Relaxed structures: Im-3m W(110) on C2/m Ga2O3(100)

8 cells of W(110) on 3 of Ga2O3(100), with [001] along [010]; the film is strained by −2.5% and −3.8% in the plane and +2.6% along its normal. The learned potential PET-MAD placed the film on the substrate, for up to three pairs of terminations. DFT then relaxed up to 6 Å on each side of the interface, with the rest of the substrate held and the rest of the film rigid, and the same atoms of each slab alone.

The interface (Ga48O72W48), relaxed in r2SCAN+rVV10:
168
Lattice="3.0397 0 0 0 17.4209 0 0 0 50.4" pbc="T T F"
O 1.518 1.219 7.44
O 1.518 7.026 7.44
O 1.518 12.833 7.44
O 1.52 4.522 7.458
O 1.52 10.329 7.458
O 1.52 16.136 7.458
Ga 3.038 5.777 7.717
Ga 3.038 11.584 7.717
Ga 3.038 17.391 7.717
Ga 1.519 2.866 8.318
Ga 1.519 8.673 8.318
Ga 1.519 14.48 8.318
O 3.039 2.854 9.38
O 3.039 8.661 9.38
O 3.039 14.468 9.38
O 0 5.8 9.608
O 0 11.607 9.608
O 0 17.414 9.608
Ga 1.52 5.769 10.622
Ga 1.52 11.575 10.622
Ga 1.52 17.382 10.622
Ga 3.038 2.958 11.328
Ga 3.038 8.765 11.328
Ga 3.038 14.572 11.328
O 1.519 1.573 11.533
O 1.518 4.153 11.463
O 1.519 7.38 11.533
O 1.518 9.96 11.463
O 1.519 13.187 11.533
O 1.518 15.767 11.463
O 0 0.141 13.44
O 0 2.749 13.352
O 0 5.948 13.44
O 0 8.556 13.352
O 0 11.755 13.44
O 0 14.363 13.352
Ga 1.52 1.353 13.52
Ga 1.52 7.16 13.52
Ga 1.52 12.967 13.52
Ga 0 4.341 14.328
Ga 0 10.148 14.328
Ga 0 15.955 14.328
O 1.52 4.299 15.366
O 1.52 10.106 15.366
O 1.52 15.913 15.366
O 1.52 1.485 15.45
O 1.52 7.292 15.45
O 1.52 13.099 15.45
Ga 0 1.442 16.489
Ga 0 7.249 16.489
Ga 0 13.056 16.489
Ga 1.52 4.431 17.297
Ga 1.52 10.237 17.297
Ga 1.52 16.044 17.297
O 0 5.643 17.377
O 0 11.45 17.377
O 0 17.256 17.377
O 0 3.035 17.465
O 0 8.842 17.465
O 0 14.649 17.465
O 1.52 4.206 19.293
O 1.52 10.013 19.293
O 1.52 15.82 19.293
O 1.52 1.599 19.381
O 1.52 7.405 19.381
O 1.52 13.213 19.381
Ga 0 2.811 19.461
Ga 0 8.618 19.461
Ga 0 14.425 19.461
Ga 1.52 5.799 20.269
Ga 1.52 11.606 20.269
Ga 1.52 17.413 20.269
O 0 5.756 21.308
O 0 11.563 21.308
O 0 17.37 21.308
O 0 2.942 21.391
O 0 8.749 21.391
O 0 14.556 21.391
Ga 1.52 2.9 22.43
Ga 1.52 8.707 22.43
Ga 1.52 14.514 22.43
Ga 0 0.081 23.238
Ga 0 5.888 23.238
Ga 0 11.695 23.238
O 1.52 1.293 23.318
O 1.52 7.1 23.318
O 1.52 12.907 23.318
O 1.52 4.492 23.406
O 1.52 10.299 23.406
O 1.52 16.106 23.406
O 0.001 5.681 25.215
O 0.001 11.465 25.236
O 0.001 17.288 25.245
O 0.002 3.002 25.344
O 0.001 8.834 25.318
O 0.002 14.605 25.263
Ga 1.521 4.233 25.383
Ga 1.521 10.045 25.359
Ga 1.521 15.84 25.369
Ga 0.002 7.231 26.23
Ga 0.002 13.053 26.227
Ga 0.002 1.42 26.29
O 1.522 4.474 27.231
O 1.522 15.899 27.229
O 1.522 7.317 27.307
O 1.52 10.182 27.269
O 1.522 12.96 27.307
O 1.522 1.414 27.401
Ga 0 10.15 28.268
Ga 0.002 4.319 28.375
Ga 0.002 15.994 28.379
Ga 1.522 7.22 29.232
Ga 1.522 13.086 29.232
O 0.003 5.966 29.293
O 0.003 14.333 29.274
Ga 1.523 1.437 29.423
O 1.523 3.599 29.47
O 0.001 8.734 29.467
O 0.002 11.543 29.498
O 1.523 16.688 29.484
W 0.004 10.144 31.441
W 1.524 3.649 31.508
W 0.005 5.852 31.525
W 0.005 14.442 31.527
W 1.524 16.644 31.515
W 0.004 1.437 31.66
W 1.525 8.011 31.77
W 1.525 12.283 31.759
W 1.524 1.436 33.882
W 0.005 3.625 33.859
W 1.525 5.773 33.861
W 0.005 7.978 33.915
W 1.525 10.146 33.894
W 0.005 12.313 33.909
W 1.525 14.517 33.859
W 0.005 16.667 33.861
W 0.005 1.435 36.165
W 1.525 3.611 36.163
W 0.005 5.785 36.163
W 1.525 7.961 36.189
W 0.005 10.146 36.189
W 1.525 12.33 36.188
W 0.005 14.505 36.163
W 1.525 16.68 36.163
W 1.526 1.435 38.459
W 0.006 3.613 38.459
W 1.526 5.79 38.459
W 0.006 7.968 38.459
W 1.526 10.146 38.459
W 0.006 12.323 38.459
W 1.526 14.501 38.459
W 0.006 16.679 38.459
W 0.009 1.433 40.739
W 1.529 3.611 40.739
W 0.009 5.789 40.739
W 1.529 7.966 40.739
W 0.009 10.144 40.739
W 1.529 12.322 40.739
W 0.009 14.499 40.739
W 1.529 16.677 40.739
W 1.535 1.433 42.956
W 0.015 3.61 42.956
W 1.535 5.788 42.956
W 0.015 7.965 42.956
W 1.535 10.143 42.956
W 0.015 12.321 42.956
W 1.535 14.498 42.956
W 0.015 16.676 42.956

The strained slab of Im-3m W(110) alone (W48), relaxed in r2SCAN+rVV10:
48
Lattice="3.0397 0 0 0 17.4209 0 0 0 25.6" pbc="T T F"
W 0.015 1.434 7.126
W 1.535 3.612 7.126
W 0.015 5.79 7.126
W 1.535 7.967 7.126
W 0.015 10.145 7.126
W 1.534 12.322 7.126
W 0.015 14.5 7.126
W 1.535 16.678 7.126
W 1.529 1.435 9.358
W 0.01 3.612 9.358
W 1.529 5.79 9.358
W 0.01 7.968 9.358
W 1.529 10.145 9.358
W 0.01 12.323 9.358
W 1.53 14.5 9.358
W 0.01 16.678 9.358
W 0.009 1.435 11.663
W 1.529 3.613 11.663
W 0.009 5.791 11.663
W 1.529 7.968 11.663
W 0.009 10.146 11.663
W 1.529 12.323 11.663
W 0.009 14.501 11.663
W 1.528 16.679 11.663
W 1.528 1.436 13.947
W 0.008 3.614 13.947
W 1.528 5.791 13.947
W 0.008 7.969 13.947
W 1.528 10.146 13.947
W 0.008 12.324 13.947
W 1.528 14.502 13.947
W 0.008 16.679 13.947
W 0.011 1.434 16.227
W 1.531 3.612 16.227
W 0.011 5.789 16.227
W 1.531 7.967 16.227
W 0.011 10.145 16.227
W 1.531 12.322 16.227
W 0.011 14.5 16.227
W 1.531 16.677 16.227
W 1.537 1.433 18.444
W 0.017 3.611 18.444
W 1.537 5.788 18.444
W 0.017 7.966 18.444
W 1.537 10.143 18.444
W 0.017 12.321 18.444
W 1.537 14.499 18.444
W 0.017 16.676 18.444
